Relaxed structures: IrGe on AlGaAs2(001)

The contact is strained to fit the semiconductor's face, in one or more orientations, and the learned potential PET-MAD chose the terminations. DFT then relaxed each cell, with the semiconductor's middle held.

A periodic cell with two interfaces (Al31As48Ga24Ge35Ir39), relaxed in r2SCAN:
177
Lattice="4.0147 4.0147 0 -12.0441 12.0441 0 1.1571 -5.0748 35.9295" pbc="T T T"
As -2.007 4.015 0
As 2.007 4.015 0
As -6.022 8.029 0
As -2.007 8.029 0
As -10.037 12.044 0
As -6.022 12.044 0
Al -2.007 2.007 1.411
Al 2.007 2.007 1.411
Al -6.022 6.022 1.411
Al -2.007 6.022 1.411
Al -10.037 10.037 1.411
Al -6.022 10.037 1.411
As 0 2.007 2.822
As -4.015 6.022 2.822
As 0 6.022 2.822
As -8.029 10.037 2.822
As -4.015 10.037 2.822
As -8.029 14.051 2.822
Ga 0 0 4.245
Ga -4.015 4.015 4.245
Ga 0 4.015 4.245
Ga -8.029 8.029 4.245
Ga -4.015 8.029 4.245
Ga -8.029 12.044 4.245
As -2.021 4.027 5.645
As 2.012 4.008 5.643
As -6.019 8.017 5.699
As -2.013 8.037 5.681
As -10.028 12.019 5.66
As -6.009 12.014 5.692
Al -2.03 2.012 7.018
Al 2.023 1.996 7.033
Al -6.033 6.011 7.141
Al -2.066 6.017 7.074
Al -9.971 10.019 7.092
Al -5.994 10.011 7.152
As -0.015 2.048 8.388
As -0.023 5.97 8.412
As -8.007 14.041 8.43
As -4.02 5.996 8.569
As -8 10 8.592
As -3.995 10.003 8.615
Ga 0.027 0.043 9.745
Ga -4.022 3.894 9.863
Ga -0.002 4.006 9.861
Ga -7.892 12.088 9.917
Ga -7.987 7.985 10.097
Ga -4.058 7.978 10.072
As 2.072 3.989 11.218
As -10.031 12.056 11.158
As -2.005 3.902 11.29
As -1.929 7.926 11.435
As -6.024 12.144 11.515
As -6.008 8.076 11.571
Ge 2.257 1.952 12.691
Al -1.931 1.912 12.796
Al -6.072 5.982 12.873
Al -3.66 4.496 13.131
Al 0.698 -0.38 13.167
Al -9.507 9.465 13.571
Ge -7.217 11.486 13.733
Ge -0.423 4.009 13.768
Al -2.293 7.017 13.766
Al -5.34 8.844 13.945
Ir 0.344 1.768 14.286
Ir 0.024 6.299 14.325
Ir 4.019 1.665 14.39
Ir 2.13 4.022 14.543
Ir -4.498 6.517 14.739
Ir -3.034 9.07 15
Ir -5.094 11.245 15.007
Ir -7.497 9.543 15.102
Ir -9.793 11.526 15.12
Ir -2.298 4.543 15.172
Ge -4.796 4.278 15.801
Ge -6.71 7.332 15.827
Ge -2.162 2.06 15.886
Ge 0.002 -0.383 16.029
Ge -9.786 9.311 16.245
Ge 1.191 3.198 16.655
Ge 3.461 0.834 16.86
Ge -1.051 5.762 16.863
Ge -4.067 7.784 16.929
Ge -6.145 10.638 17.112
Ir -3.463 5.526 17.618
Ir 1.091 0.985 17.749
Ir -1.106 3.268 17.657
Ir -7.903 5.997 17.937
Ir -8.483 10.53 18.021
Ir -3.073 1.177 18.147
Ir -5.711 3.779 18.08
Ir -6.277 8.335 18.086
Ir -0.87 -1.071 18.28
Ir -10.727 8.735 18.469
Ge -3.258 3.578 19.039
Ge -5.511 6.155 18.982
Ge -0.817 1.336 19.235
Ge -8.469 8.124 19.215
Ge 1.525 -0.961 19.319
Ge -0.418 4.069 19.912
Ge -2.82 6.362 19.906
Ge 1.913 1.838 20.104
Ge -4.929 9.313 20.086
Ge -7.845 11.386 20.316
Ir -6.637 4.729 20.791
Ir -2.186 0.192 20.93
Ir -4.427 2.427 20.855
Ir 0.294 -2.26 21.105
Ir -4.808 6.981 21.233
Ir -7.117 9.199 21.192
Ir -2.346 4.345 21.372
Ir -9.482 7.514 21.437
Ir -0.172 2.148 21.537
Ir 2.077 -0.04 21.647
Ge -7.158 6.821 22.004
Ge -4.73 4.517 22.247
Ge -9.42 9.725 22.42
Ge -0.241 -0.212 22.472
Ge -2.514 2.083 22.502
Ge -1.201 5.633 23.111
Ge -3.508 8.195 23.194
Ge 0.936 3.272 23.338
Ge 3.507 1.161 23.37
Ge -6.619 10.281 23.452
Ir -5.841 7.989 23.913
Ir -3.72 5.735 24.006
Ir -8.266 6.436 24.132
Ir -1.323 3.432 24.295
Ir -10.299 8.535 24.526
Ir -8.747 11.006 24.457
Ir -5.583 3.413 24.607
Ir -1.176 -0.75 24.726
Ir -3.186 1.376 24.77
Al -6.048 5.856 25.093
Ge 1.092 -1.153 25.236
Al -7.922 8.655 25.275
Ge -3.429 3.89 25.539
Al -0.833 1.511 25.846
Al 3.055 0.983 25.977
Al -4.925 8.984 26.018
Al -1.127 5.213 26.154
As 1.147 -3.179 27.194
As -6.839 4.897 27.301
As -2.817 1.001 27.412
As 1.066 1.164 27.402
As -6.899 8.997 27.474
As -2.915 4.92 27.704
Ga 1.165 -1.042 28.652
Ga -6.891 6.935 28.773
Ga -6.895 10.989 28.841
Ga 1.201 3.04 28.878
Ga -2.894 7.065 28.899
Ga -2.8 2.886 28.964
As -0.785 -1.05 30.233
As 3.118 -1.041 30.219
As -8.883 6.968 30.245
As -4.874 2.94 30.287
As -0.789 2.956 30.323
As -4.914 6.979 30.266
Al -0.85 0.947 31.674
Al 3.164 0.947 31.674
Al -4.865 4.962 31.674
Al -0.85 4.962 31.674
Al -8.88 8.977 31.674
Al -4.865 8.977 31.674
As 1.157 -3.068 33.085
As -2.858 0.947 33.085
As 1.157 0.947 33.085
As -6.872 4.962 33.085
As -2.858 4.962 33.085
As -6.872 8.977 33.085
Ga 1.157 -1.06 34.507
Ga -2.858 2.955 34.507
Ga 1.157 2.955 34.507
Ga -6.872 6.969 34.507
Ga -2.858 6.969 34.507
Ga -6.872 10.984 34.507

A periodic cell with two interfaces (Al25As44Ga20Ge32Ir29), relaxed in r2SCAN:
150
Lattice="4.0147 8.0294 0 -8.0294 4.0147 0 -0.1181 -4.0116 37.4022" pbc="T T T"
As -6.022 4.015 0
As -2.007 4.015 0
As 2.007 4.015 0
As -2.007 8.029 0
As 2.007 8.029 0
Al -2.007 2.007 1.411
Al -6.022 6.022 1.411
Al -2.007 6.022 1.411
Al 2.007 6.022 1.411
Al -2.007 10.037 1.411
As -4.015 2.007 2.822
As 0 2.007 2.822
As -4.015 6.022 2.822
As 0 6.022 2.822
As -4.015 10.037 2.822
Ga 0 0 4.245
Ga -4.015 4.015 4.245
Ga 0 4.015 4.245
Ga -4.015 8.029 4.245
Ga 0 8.029 4.245
As 2.001 8.051 5.649
As -6.025 4 5.666
As -1.997 4.014 5.675
As 1.998 4.02 5.665
As -2.002 8.031 5.67
Al 1.976 6.052 7.045
Al -2.006 2.003 7.091
Al -6.048 6.015 7.061
Al -1.993 6.026 7.085
Al -1.979 10.029 7.099
As -4.032 5.927 8.446
As -4.046 10.011 8.413
As -0.008 2.01 8.502
As 0.009 6.13 8.525
As -3.98 2.038 8.557
Ga -4.064 7.955 9.754
Ga 0.092 -0.061 9.862
Ga -0.05 4.087 9.852
Ga -4.018 4.023 10.032
Ga -0.029 8.12 10.055
As 1.952 3.8 11.204
As -2.188 8.153 11.274
As -1.857 -0.078 11.38
As -6.041 3.791 11.431
As -1.948 4.351 11.384
Al 2.525 5.797 12.419
Al 1.383 1.822 12.59
Al -2.183 6.405 12.949
Al -2.587 9.812 13.092
Al -1.774 2.778 13.185
Ir -0.672 0.709 13.53
Ge -4.244 5.511 14.193
Ge 1.24 7.586 14.283
Ge -4.531 2.322 14.677
Ge 1.692 4.205 14.721
Ir 3.313 5.996 14.684
Ir -1.086 7.93 14.677
Ir 1.488 1.861 15.014
Ir -2.683 3.809 15.229
Ge -1.088 1.992 15.666
Ge -3.376 8.135 15.694
Ge 0.63 -0.271 15.826
Ge -1.417 5.895 15.991
Ir 0.099 3.952 16.508
Ir -1.929 -0.16 16.575
Ir -5.938 1.84 16.647
Ir -3.987 5.949 16.624
Ge 2.096 5.5 17.192
Ge -4.066 3.496 17.263
Ge -4.036 0.655 17.577
Ge 1.918 2.718 17.59
Ir -6.247 4.245 18.021
Ir -2.109 2.247 18.055
Ir -0.076 6.245 18.097
Ir -4.102 8.273 18.217
Ge -2.553 6.31 18.62
Ge -0.661 0.301 18.725
Ge -0.892 4.151 19.071
Ge -6.869 2.177 19.176
Ir 0.598 2.189 19.636
Ir -3.412 4.195 19.619
Ir -1.355 8.248 19.614
Ir 2.646 6.248 19.74
Ge -3.407 1.761 20.205
Ge 2.509 3.76 20.179
Ge -5.553 4.916 20.564
Ge 0.468 6.99 20.616
Ir -3.566 6.592 21.006
Ir 0.41 4.556 21.187
Ir -1.578 0.514 21.312
Ir -5.502 2.495 21.348
Ge -2.076 4.637 21.695
Ge 0.014 -1.383 21.768
Ge -0.252 2.365 22.049
Ge -2.395 8.412 22.084
Ir 3.156 4.523 22.656
Ir 1.321 0.47 22.816
Ir -2.881 2.612 22.792
Ir -0.945 6.566 22.789
Ge -4.876 6.096 23.013
Ge -3.166 0.207 23.235
Ge 1.001 5.336 23.598
Ir -1.16 -1.055 24.04
Ge -5.06 2.2 23.954
Ir 0.983 2.947 24.166
Ge -1.364 3.073 24.562
Ir -4.353 4.399 24.64
Ge -2.548 6.097 24.561
Ge 0.319 0.606 25.022
Ge -4.02 8.904 24.957
Ir -5.719 0.166 25.414
As -2.796 -0.105 25.995
As 2.031 3.946 26.194
As -2.54 4.095 26.388
As -5.939 4.045 26.512
Al -6.072 1.708 27.321
Al -1.992 6.494 27.324
Al -2.239 1.832 27.484
Al 1.773 6.023 27.476
Al 2.02 2.086 27.746
As -0.108 -2.032 28.768
As -4.188 1.944 28.943
As -0.172 2.011 28.861
As -0.165 6.03 28.932
As -3.928 6.117 28.944
Ga -0.1 -0.037 30.246
Ga -4.098 4.032 30.281
Ga -0.186 4.006 30.315
Ga -4.139 8.1 30.334
Ga -4.122 -0.021 30.381
As -2.083 -0.009 31.734
As -6.13 4.025 31.696
As 1.859 4.02 31.719
As -6.149 0.016 31.766
As -2.145 4.008 31.759
Al -2.125 -2.004 33.147
Al -6.14 2.01 33.147
Al -2.125 2.01 33.147
Al 1.889 2.01 33.147
Al -2.125 6.025 33.147
As -0.118 -2.004 34.558
As -4.133 2.01 34.558
As -0.118 2.01 34.558
As -4.133 6.025 34.558
As -0.118 6.025 34.558
Ga -4.133 0.003 35.98
Ga -0.118 0.003 35.98
Ga -4.133 4.018 35.98
Ga -0.118 4.018 35.98
Ga -4.133 8.032 35.98

A periodic cell with two interfaces (Al21As33Ga16Ge22Ir22), relaxed in r2SCAN:
114
Lattice="4.0147 4.0147 0 -8.0294 8.0294 0 1.43 1.337 35.8268" pbc="T T T"
As -2.007 4.015 0
As 2.007 4.015 0
As -6.022 8.029 0
As -2.007 8.029 0
Al 2.007 2.007 1.411
Al -2.007 6.022 1.411
Al 2.007 6.022 1.411
Al -2.007 10.037 1.411
As 0 2.007 2.822
As -4.015 6.022 2.822
As 0 6.022 2.822
As -4.015 10.037 2.822
Ga 0 4.015 4.245
Ga 4.015 4.015 4.245
Ga -4.015 8.029 4.245
Ga 0 8.029 4.245
As -2.006 3.997 5.662
As 2.006 3.995 5.668
As -6.02 8.024 5.669
As -2.014 8.023 5.673
Al -2.03 6 7.072
Al 1.996 6.002 7.07
Al -6.001 10.021 7.094
Al -2.026 10.035 7.088
As -0.004 1.963 8.477
As -4.033 5.99 8.492
As -0.017 6.02 8.478
As -4.011 10.038 8.541
Ga -0.051 3.984 9.83
Ga -3.965 7.989 9.926
Ga -0.056 8.005 9.938
Ga 4.033 4.033 9.985
As -2.013 4.016 11.288
As 1.904 3.956 11.33
As -5.947 7.854 11.361
As -2.025 7.928 11.431
Al 1.749 6.031 12.646
Al -5.433 9.984 12.576
Al -2.325 5.902 12.869
Al -1.961 9.772 13.074
Ge 3.782 4.545 14.003
Ir -5.88 8.068 14.096
Ir -0.825 2.776 14.443
Ge 0.257 7.09 14.481
Ir -4.011 10.277 14.518
Ir -3.933 5.682 14.645
Ge -3.727 7.951 15.341
Ge 1.537 2.353 15.358
Ge -1.284 5.006 15.371
Ge -2.547 11.486 16.413
Ge 2.661 5.925 16.613
Ge 0.127 8.633 16.832
Ir 2.858 3.485 17.142
Ir 0.123 6.174 17.074
Ir -2.493 9.041 17.125
Ir -4.431 6.885 17.634
Ir 0.889 1.451 17.712
Ir -1.707 4.042 17.807
Ge 0.791 4.02 18.403
Ge -1.923 6.862 18.376
Ge -4.596 9.422 18.436
Ge 3.698 4.199 19.467
Ge 1.028 6.815 19.489
Ge -1.651 9.609 19.485
Ir -3.066 5.548 20.145
Ir -0.389 2.748 20.247
Ir -5.73 8.088 20.198
Ir 1.592 4.736 20.714
Ir -1.013 7.507 20.713
Ir -3.771 10.162 20.706
Ge -0.935 4.967 21.263
Ge 1.714 2.156 21.436
Ge -3.601 7.644 21.359
Ge 2.849 5.897 22.449
Ge 0.335 8.654 22.425
Ge -2.579 11.47 22.512
Ir 0.311 6.125 23.16
Ir -2.658 8.961 23.238
Ir 3.003 3.272 23.31
Ir -4.439 6.693 23.612
Ir -1.532 4.003 23.653
Al -1.951 6.635 23.898
Ir 0.711 1.486 23.96
Ge 0.938 4.073 24.185
Ge -4.819 9.128 24.39
Al 0.629 7.423 25.207
As -1.244 8.976 25.295
Al 3.613 3.906 25.679
Al -0.474 2.772 25.91
Al -4.642 7.232 26.154
As 1.581 3.441 27.197
As -2.511 7.385 27.258
As 1.615 7.269 27.389
As -2.696 11.409 27.376
Ga 1.447 1.401 28.707
Ga -2.542 5.375 28.696
Ga -2.636 9.348 28.745
Ga 1.427 5.277 28.786
As -0.572 9.365 30.123
As -0.581 5.351 30.172
As 3.458 5.368 30.167
As -4.612 9.371 30.18
Al -0.577 3.344 31.571
Al -4.592 7.359 31.571
Al -0.577 7.359 31.571
Al -4.592 11.374 31.571
As 1.43 3.344 32.983
As -2.585 7.359 32.983
As 1.43 7.359 32.983
As -2.585 11.374 32.983
Ga -2.585 5.352 34.405
Ga 1.43 5.352 34.405
Ga -6.599 9.366 34.405
Ga -2.585 9.366 34.405

A periodic cell with two interfaces (Al31As48Ga24Ge47Ir50), relaxed in r2SCAN:
200
Lattice="4.0147 8.0294 0 -8.0294 8.0294 0 -0.2802 -0.0625 39.6328" pbc="T T T"
As -2.007 4.015 0
As 2.007 4.015 0
As -6.022 8.029 0
As -2.007 8.029 0
As 2.007 8.029 0
As -2.007 12.044 0
Al -2.007 2.007 1.411
Al -6.022 6.022 1.411
Al -2.007 6.022 1.411
Al 2.007 6.022 1.411
Al -6.022 10.037 1.411
Al -2.007 10.037 1.411
As 0 2.007 2.822
As -4.015 6.022 2.822
As 0 6.022 2.822
As -4.015 10.037 2.822
As 0 10.037 2.822
As -4.015 14.051 2.822
Ga -4.015 4.015 4.245
Ga 0 4.015 4.245
Ga -8.029 8.029 4.245
Ga -4.015 8.029 4.245
Ga 0 8.029 4.245
Ga -4.015 12.044 4.245
As -2.002 4.034 5.676
As -6.029 8.02 5.669
As -2.005 8.009 5.683
As 1.997 8.022 5.674
As -6.024 12.045 5.669
As -1.999 12.047 5.651
Al -1.998 2.014 7.065
Al -5.993 6.007 7.082
Al -1.982 6.016 7.146
Al 1.96 6.016 7.104
Al -6.042 10.03 7.072
Al -2.027 10.047 7.054
As -0.009 10.074 8.443
As -4.016 13.999 8.439
As -0.008 2.026 8.509
As -4.032 10.03 8.463
As -4.008 6.038 8.556
As 0.003 5.98 8.632
Ga -7.93 7.974 9.804
Ga -4.033 3.989 9.932
Ga 0.043 8.12 9.899
Ga -4.195 12.029 9.895
Ga -3.897 8.084 9.963
Ga -0.058 3.918 10.124
As 2.156 8.137 11.21
As -2.151 11.918 11.177
As -5.937 8.215 11.333
As -2.186 3.985 11.514
As -1.862 8.077 11.455
As -6.069 12.01 11.541
Al -6.104 6.009 12.303
Al -1.812 5.979 12.891
Al 0.75 7.155 12.939
Al -6.175 10.101 13.168
Al 2.92 8.695 13.484
Al -2.729 11.545 13.532
Al -1.617 8.997 13.774
Ge -4.149 14.215 13.761
Ge -2.638 3.138 13.888
Ge 0.577 4.818 13.887
Ge -5.039 7.846 14.12
Ir -5.089 12.056 14.61
Ir -0.139 2.538 14.709
Ir 0.689 8.916 14.705
Ir -1.846 13.649 14.784
Ir -2.842 7.11 14.883
Ir -3.75 9.726 14.962
Ir -0.823 11.115 15.09
Ir 1.904 6.538 15.168
Ir -1.484 4.829 15.284
Ir -7.227 8.03 15.258
Ge -0.574 7.137 16.003
Ge -3.827 5.175 16.07
Ge -6.108 10.235 16.073
Ge -3.052 11.919 16.167
Ge 2.656 8.799 16.257
Ge -5.556 13.055 17.026
Ge -6.41 6.596 17.144
Ge -3.187 8.352 17.054
Ge 0.055 9.805 17.095
Ge -0.742 3.409 17.169
Ir 0.177 5.663 17.856
Ir -3.122 3.991 18.048
Ir 3.319 7.228 18.015
Ir -5.504 8.828 17.95
Ir -2.231 10.46 17.963
Ir -4.219 6.468 18.299
Ir 1.408 3.257 18.366
Ir -1.105 8.02 18.367
Ir 2.133 9.673 18.524
Ir -3.538 12.828 18.455
Ge -1.901 5.772 19.238
Ge 1.228 7.401 19.312
Ge -7.571 9.019 19.296
Ge -4.341 10.565 19.3
Ge -1.19 12.275 19.325
Ge 0.631 4.668 20.226
Ge -4.963 7.838 20.259
Ge -1.796 9.485 20.27
Ge -4.239 14.368 20.343
Ge -2.631 3.104 20.398
Ir -0.276 2.427 21.142
Ir -2.66 7.244 21.086
Ir -5.085 12.081 21.134
Ir 0.529 8.868 21.164
Ir -1.901 13.676 21.192
Ir -1.409 4.887 21.594
Ir 1.663 6.421 21.649
Ir -3.891 9.664 21.598
Ir -7.01 8.085 21.651
Ir -0.749 11.243 21.662
Ge 2.67 8.595 22.414
Ge -3.789 5.481 22.462
Ge -0.617 7.13 22.521
Ge -6.214 10.342 22.505
Ge -3.046 11.908 22.498
Ge -0.69 3.439 23.435
Ge -3.167 8.163 23.398
Ge 0.009 9.816 23.514
Ge -5.574 13.007 23.492
Ge -6.367 6.645 23.555
Ir -3.018 4.035 24.332
Ir 0.119 5.65 24.403
Ir 3.285 7.211 24.429
Ir -5.382 8.892 24.362
Ir -2.388 10.43 24.375
Ir -1.803 1.62 24.667
Ir 1.329 3.244 24.844
Ir -4.241 6.454 24.843
Ir -1.158 8.038 24.834
Ir -3.486 12.864 24.842
Ge 1.133 7.585 25.612
Ge -7.51 9.001 25.582
Ge -1.121 12.23 25.56
Ge -1.994 5.819 25.744
Ge -4.442 10.656 25.857
Ge -2.548 2.8 26.6
Ge 0.496 4.721 26.707
Ge -4.819 7.938 26.735
Ge -1.844 9.596 26.651
Ge -4.121 14.205 26.766
Ir -0.122 2.452 27.417
Ir -5.779 5.688 27.496
Ir -2.505 7.374 27.669
Ir 1.764 6.541 27.826
Ir 0.354 8.798 27.762
Ir -1.709 4.653 27.949
Ir -0.559 11.364 27.9
Ir -5.453 11.984 27.851
Ir -6.929 8.109 27.96
Ir -3.928 9.723 28.263
Ge 2.769 8.613 28.548
Ge -3.098 12.002 28.491
Al -3.712 5.642 28.946
Ge -0.527 6.629 28.863
Al -1.715 9.355 29.305
Al -2.542 2.657 29.427
Al -6.378 10.163 29.354
Al -6.322 6.522 29.801
Al 2.07 5.306 29.895
As -4.36 9.899 30.918
As -0.344 1.975 30.962
As -0.019 5.922 31.152
As -4.336 6.011 31.232
As -0.255 10.027 31.158
As -4.142 13.995 31.286
Ga -0.418 3.872 32.53
Ga -4.208 8.048 32.516
Ga -0.134 7.986 32.545
Ga -4.286 11.872 32.483
Ga -0.235 0.041 32.553
Ga -0.441 12.005 32.575
As 1.681 3.938 33.905
As -2.202 7.972 33.938
As -2.391 3.958 33.963
As -6.236 7.991 33.961
As 1.806 7.977 34.002
As -2.376 11.96 34.017
Al -2.288 5.96 35.377
Al 1.727 5.96 35.377
Al -6.302 9.974 35.377
Al -2.287 9.974 35.377
Al 1.727 9.974 35.377
Al -2.288 13.989 35.377
As -0.28 1.945 36.789
As -4.295 5.96 36.789
As -0.28 5.96 36.789
As -4.295 9.974 36.789
As -0.28 9.974 36.789
As -4.295 13.989 36.789
Ga -0.28 3.952 38.211
Ga -4.295 7.967 38.211
Ga -0.28 7.967 38.211
Ga 3.734 7.967 38.211
Ga -4.295 11.982 38.211
Ga -0.28 11.982 38.211
